Relaxed crystal structures

Ba3P2Se8 (P-3m1), relaxed in r2SCAN+rVV10:
{"group": "P-3m1", "cell": {"a": 6.94, "c": 9.025}, "sites": [["Ba", "1a", 0, 0, 0], ["Ba", "2d", "1/3", "2/3", 0.375], ["P", "2d", "1/3", "2/3", 0.7845], ["Se", "2d", "1/3", "2/3", 0.0242], ["Se", "6i", 0.1648, 0.8352, 0.6892]]}

Sr3P2S8 (P-3m1), relaxed in r2SCAN+rVV10:
{"group": "P-3m1", "cell": {"a": 6.509, "c": 8.298}, "sites": [["Sr", "1a", 0, 0, 0], ["Sr", "2d", "1/3", "2/3", 0.3776], ["P", "2d", "1/3", "2/3", 0.7889], ["S", "2d", "1/3", "2/3", 0.03], ["S", "6i", 0.1671, 0.8329, 0.6925]]}

Ba3P2Se8 (C2/c), relaxed in r2SCAN+rVV10:
{"group": "C2/c", "cell": {"a": 11.576, "b": 7.362, "c": 17.899, "beta": 88.68}, "sites": [["Ba", "4e", 0, 0.0558, 0.25], ["Ba", "8f", 0.3249, 0.002, 0.072], ["P", "8f", 0.3298, 0.9935, 0.3595], ["Se", "8f", 0.2955, 0.8896, 0.2477], ["Se", "8f", 0.1617, 0.0451, 0.416], ["Se", "8f", 0.4388, 0.2352, 0.3788], ["Se", "8f", 0.4151, 0.7683, 0.4191]]}

Sr3P2S8 (R-3m), relaxed in r2SCAN+rVV10:
{"group": "R-3m", "cell": {"a": 6.473, "c": 24.884}, "sites": [["Sr", "3a", 0, 0, 0], ["Sr", "6c", 0, 0, 0.2113], ["P", "6c", 0, 0, 0.4083], ["S", "6c", 0, 0, 0.3274], ["S", "18h", 0.8283, 0.1717, 0.4349]]}

Sr3P2S8 (P-3), relaxed in r2SCAN+rVV10:
{"group": "P-3", "cell": {"a": 6.518, "c": 8.302}, "sites": [["Sr", "1a", 0, 0, 0], ["Sr", "2d", "1/3", "2/3", 0.3786], ["P", "2d", "1/3", "2/3", 0.7883], ["S", "2d", "1/3", "2/3", 0.029], ["S", "6g", 0.1984, 0.3353, 0.6924]]}

Ba3As2S8 (P-3m1), relaxed in r2SCAN+rVV10:
{"group": "P-3m1", "cell": {"a": 6.724, "c": 8.782}, "sites": [["Ba", "1a", 0, 0, 0], ["Ba", "2d", "1/3", "2/3", 0.3755], ["As", "2d", "1/3", "2/3", 0.7874], ["S", "2d", "1/3", "2/3", 0.0302], ["S", "6i", 0.1632, 0.8368, 0.6893]]}

Sr3P2S8 (Cm), relaxed in r2SCAN+rVV10:
{"group": "Cm", "cell": {"a": 11.47, "b": 6.504, "c": 8.226, "beta": 90.85}, "sites": [["Sr", "2a", 0.025, 0, 0], ["Sr", "2a", 0.347, 0, 0.6234], ["Sr", "2a", 0.6788, 0, 0.3733], ["P", "2a", 0.3215, 0, 0.2081], ["P", "2a", 0.6562, 0, 0.7893], ["S", "2a", 0.2882, 0, 0.9678], ["S", "2a", 0.1665, 0, 0.3262], ["S", "4b", 0.4096, 0.2512, 0.2938], ["S", "2a", 0.6128, 0, 0.0262], ["S", "2a", 0.8283, 0, 0.7256], ["S", "4b", 0.5836, 0.2493, 0.677]]}

Sr3P2S8 (P-3), relaxed in r2SCAN:
{"group": "P-3", "cell": {"a": 6.572, "c": 8.342}, "sites": [["Sr", "1a", 0, 0, 0], ["Sr", "2d", "1/3", "2/3", 0.3778], ["P", "2d", "1/3", "2/3", 0.7882], ["S", "2d", "1/3", "2/3", 0.0278], ["S", "6g", 0.202, 0.3377, 0.6929]]}

Ba3P2Se8 (C2), relaxed in r2SCAN:
{"group": "C2", "cell": {"a": 12.004, "b": 7.195, "c": 9.028, "beta": 89.39}, "sites": [["Ba", "2a", 0, 0.04, 0], ["Ba", "4c", 0.3333, 0.0097, 0.6305], ["P", "4c", 0.3319, 0.9778, 0.2129], ["Se", "4c", 0.3135, 0.8999, 0.9812], ["Se", "4c", 0.1667, 0.009, 0.3198], ["Se", "4c", 0.4266, 0.23, 0.2746], ["Se", "4c", 0.4164, 0.747, 0.3265]]}

Ba3As2S8 (C2), relaxed in r2SCAN:
{"group": "C2", "cell": {"a": 11.674, "b": 6.933, "c": 8.788, "beta": 89.5}, "sites": [["Ba", "2a", 0, 0.035, 0], ["Ba", "4c", 0.3326, 0.0048, 0.6301], ["As", "4c", 0.3332, 0.9796, 0.2108], ["S", "4c", 0.3195, 0.9033, 0.9751], ["S", "4c", 0.166, 0.0048, 0.3175], ["S", "4c", 0.4268, 0.2353, 0.2787], ["S", "4c", 0.4172, 0.7438, 0.3268]]}

Ba3As2S8 (C2/c), relaxed in r2SCAN:
{"group": "C2/c", "cell": {"a": 11.346, "b": 7.175, "c": 17.634, "beta": 89.75}, "sites": [["Ba", "4e", 0, 0.0637, 0.25], ["Ba", "8f", 0.3216, 0.0122, 0.0733], ["As", "8f", 0.3351, 1.0067, 0.3579], ["S", "8f", 0.3001, 0.9005, 0.2458], ["S", "8f", 0.1683, 0.0566, 0.4146], ["S", "8f", 0.4454, 0.2486, 0.3764], ["S", "8f", 0.4195, 0.7788, 0.4188]]}

Ra3As2S8 (C2/c), relaxed in r2SCAN:
{"group": "C2/c", "cell": {"a": 11.642, "b": 7.177, "c": 18.028, "beta": 89.79}, "sites": [["Ra", "4e", 0, 0.0516, 0.25], ["Ra", "8f", 0.3266, 0.0101, 0.0721], ["As", "8f", 0.3314, 0.9965, 0.3585], ["S", "8f", 0.3032, 0.9054, 0.2462], ["S", "8f", 0.1668, 0.0323, 0.4133], ["S", "8f", 0.4321, 0.2433, 0.3819], ["S", "8f", 0.419, 0.7691, 0.4153]]}

Ra3As2S8 (C2/c), relaxed in r2SCAN+rVV10:
{"group": "C2/c", "cell": {"a": 11.666, "b": 6.987, "c": 17.894, "beta": 89.67}, "sites": [["Ra", "4e", 0, 0.0344, 0.25], ["Ra", "8f", 0.3309, 0.0021, 0.0673], ["As", "8f", 0.3313, 0.9863, 0.3576], ["S", "8f", 0.3151, 0.9136, 0.2417], ["S", "8f", 0.164, 0.0107, 0.41], ["S", "8f", 0.4247, 0.2405, 0.39], ["S", "8f", 0.418, 0.7511, 0.4135]]}

Ba3P2S8 (C2/c), relaxed in r2SCAN+rVV10:
{"group": "C2/c", "cell": {"a": 11.417, "b": 6.713, "c": 17.298, "beta": 89.78}, "sites": [["Ba", "4e", 0, 0.0329, 0.25], ["Ba", "8f", 0.3323, -0.0007, 0.0669], ["P", "8f", 0.3328, 0.9862, 0.3587], ["S", "8f", 0.3251, 0.9355, 0.244], ["S", "8f", 0.1691, 0.0022, 0.4065], ["S", "8f", 0.4191, 0.2372, 0.393], ["S", "8f", 0.4163, 0.7525, 0.4115]]}

Ra3As2S8 (P21/c), relaxed in r2SCAN+rVV10:
{"group": "P2_1/a", "cell": {"a": 12.045, "b": 6.791, "c": 17.868, "beta": 90.13}, "sites": [["Ra", "4e", 0.0216, 0.0498, 0.2518], ["Ra", "4e", 0.3419, 0.011, 0.0726], ["Ra", "4e", 0.6702, -0.0112, 0.4275], ["As", "4e", 0.3294, 0.0189, 0.3594], ["As", "4e", 0.661, -0.0367, 0.1412], ["S", "4e", 0.2989, 0.1225, 0.247], ["S", "4e", 0.1696, 1.0093, 0.4158], ["S", "4e", 0.4269, 0.2421, 0.4166], ["S", "4e", 0.4082, 0.7399, 0.3826], ["S", "4e", 0.5973, -0.0665, 0.2535], ["S", "4e", 0.8374, 0.963, 0.1186], ["S", "4e", 0.596, 0.2318, 0.0907], ["S", "4e", 0.5921, 0.7194, 0.078]]}

Ra3As2S8 (R-3c), relaxed in r2SCAN+rVV10:
{"group": "R-3c", "cell": {"a": 9.86, "c": 29.806}, "sites": [["Ra", "18e", 0.3189, 0, 0.25], ["As", "12c", 0, 0, 0.1608], ["S", "12c", 0, 0, 0.0872], ["S", "36f", 0.1929, 0.2199, 0.1846]]}
